Relaxed structures from a DFT study of the etch step F(g) → F (on the site's own Ge), with none of the surface's bonds parted (the first reaction of F• near the Ge-Ge back bond of (*Ge)2GeF2; once the site has reacted with 1 F2) on Si0.5Ge0.5(100)-(2×1), with one F on each dimer atom

They can include metastable forms and reference structures, such as a clean host or a free molecule. Learned potentials proposed many of the starting structures, and made any amorphous part.

A slab (F11Ge28H16Si28), relaxed in r2SCAN+rVV10 with the first 32 atoms held:
83
Lattice="11.0667 0 0 0 11.0667 0 0 0 25" pbc="T T F"
H 3.598 0.842 6.015
H 9.121 0.841 6.005
H 4.704 1.916 6.021
H 10.257 1.954 6.036
H 0.807 3.582 6.037
H 6.372 3.599 6.016
H 1.93 4.685 6.029
H 7.483 4.721 6.046
H 9.133 6.326 6.044
H 3.584 6.371 6
H 4.724 7.489 6.036
H 10.237 7.505 6.044
H 0.831 9.102 6.049
H 6.342 9.119 6.042
H 1.928 10.234 6.016
H 7.467 10.225 6.018
Ge 2.767 0 6.959
Ge 8.3 0 6.959
Si 0 2.767 6.959
Ge 5.533 2.767 6.959
Ge 2.767 5.533 6.959
Si 8.3 5.533 6.959
Si 0 8.3 6.959
Si 5.533 8.3 6.959
Si 1.383 1.383 8.343
Ge 6.917 1.383 8.343
Si 4.15 4.15 8.343
Ge 9.683 4.15 8.343
Si 1.383 6.917 8.343
Si 6.917 6.917 8.343
Ge 4.15 9.683 8.343
Ge 9.683 9.683 8.343
Si 2.743 2.797 9.668
Si 0.039 5.528 9.703
Ge 5.531 5.536 9.718
Si 8.27 8.286 9.679
Si 5.552 11.06 9.713
Ge 0.013 0.033 9.762
Ge 8.339 2.723 9.785
Ge 2.738 8.281 9.751
Ge 4.139 1.395 11.025
Ge 9.664 6.923 11.045
Si 1.365 4.125 11.085
Si 6.936 4.153 11.053
Si 1.371 9.691 11.118
Ge 6.927 9.668 11.128
Si 9.726 1.378 11.228
Ge 4.162 6.932 11.216
Ge 5.56 2.813 12.42
Si 8.254 5.518 12.376
Si 2.788 11.052 12.387
Si 0.067 2.76 12.53
Ge 10.965 8.398 12.487
Ge 2.694 5.496 12.55
Si 5.56 8.337 12.595
Ge 8.394 10.979 12.61
Si 1.42 1.267 13.809
Ge 9.713 4.26 13.798
Si 6.98 6.879 13.798
Ge 6.827 1.352 13.933
Ge 4.152 4.107 13.949
Si 4.122 9.754 13.852
Ge 1.289 6.984 13.954
Si 9.427 9.888 14.568
Ge 3.239 2.152 15.11
Si 5.547 5.612 15.149
Ge 2.252 8.899 15.098
Si 5.001 0.425 15.161
Ge 8.492 2.655 15.158
Si 10.582 5.988 15.167
Ge 8.808 7.653 15.174
Si 0.52 10.642 15.191
F 9.901 1.585 15.305
F 8.389 10.547 15.65
F 4.605 6.623 15.931
F 6.397 4.779 16.198
F 5.369 0.015 16.65
F 10.944 5.491 16.632
F 0.543 0.013 16.724
F 2.756 2.594 16.721
F 2.682 8.547 16.746
F 8.237 2.974 16.823
F 8.161 7.725 16.797
